Relaxed structures: In0.9375Ga0.0625As0.6875P0.3125/In0.6875Ga0.3125As0.6875P0.3125 on InP(001)

Each layer is strained to the substrate's lattice, and an alloy is one quasirandom cell.

A superlattice of the two layers (As31Ga7In41P17), relaxed in r2SCAN:
96
Lattice="8.3226 0 0 0 8.3226 0 0 0 36.0005" pbc="T T T"
In 4.169 4.194 0.827
In 8.312 4.187 0.818
In 4.196 8.298 0.805
In 8.286 8.299 0.879
P 2.083 4.163 2.285
P 6.237 4.161 2.302
As 2.113 0.008 2.364
P 6.207 0.008 2.354
In 6.184 2.109 3.816
In 2.107 6.175 3.825
In 6.21 6.223 3.786
In 2.136 2.158 3.852
As 8.313 2.085 5.327
As 8.31 6.236 5.317
P 4.169 2.189 5.4
As 4.169 6.138 5.418
In 4.16 0.049 6.822
Ga 4.166 4.111 6.818
In 8.315 4.168 6.882
In 0.001 8.313 6.875
As 2.196 4.16 8.303
As 6.122 4.161 8.301
As 2.096 8.313 8.414
As 6.225 8.314 8.413
In 2.099 2.108 9.919
In 6.222 2.116 9.909
In 6.175 6.197 9.94
In 2.148 6.205 9.951
As 4.167 2.093 11.492
As 8.315 2.13 11.458
P 4.168 6.211 11.491
As 8.316 6.184 11.456
In 8.271 0 12.96
In 4.16 4.192 13.035
In 4.204 8.271 12.963
In 0.001 4.151 13.113
P 6.209 4.151 14.547
As 2.08 8.32 14.465
P 6.234 8.318 14.484
P 2.114 4.15 14.554
In 2.146 2.076 16.04
In 6.175 2.051 16.003
In 2.097 6.231 16.01
In 6.224 6.257 15.977
As 8.312 2.071 17.506
As 8.314 6.243 17.523
P 4.171 1.978 17.594
As 4.169 6.334 17.589
Ga 4.165 0.038 18.991
In 4.139 4.119 19.007
In 8.306 0 19.085
In 0.029 4.153 19.06
As 2.209 0.004 20.482
P 2.1 4.156 20.512
As 6.102 8.315 20.525
As 6.228 4.167 20.552
In 2.132 2.125 22.019
In 2.126 6.196 22.018
In 6.183 2.091 22.092
In 6.186 6.227 22.133
As 0.019 2.086 23.54
P 0.036 6.233 23.475
P 4.11 6.127 23.622
As 4.133 2.202 23.703
In 0.067 4.226 25.048
In 0.043 8.256 24.996
In 4.128 8.251 25.03
Ga 4.092 4.252 25.089
P 2.18 4.194 26.541
As 6.147 4.286 26.451
As 6.258 8.211 26.517
As 2.076 8.313 26.614
Ga 2.127 2.144 27.866
In 6.208 2.103 27.899
Ga 2.073 6.199 27.904
Ga 6.262 6.231 27.939
P 0.02 6.203 29.164
As 0.118 2.132 29.256
As 4.15 6.308 29.289
As 4.053 2.016 29.39
In 0.033 8.257 30.672
In 0.07 4.242 30.783
In 4.097 4.201 30.849
Ga 4.119 8.285 30.759
As 6.164 8.289 32.142
As 2.15 8.27 32.221
As 6.266 4.197 32.282
P 2.061 4.218 32.352
In 6.243 2.048 33.728
In 2.077 2.089 33.726
In 6.238 6.276 33.842
In 2.082 6.241 33.883
As 4.163 2.089 35.285
As 8.318 2.054 35.299
P 4.174 6.243 35.329
P 8.308 6.269 35.342
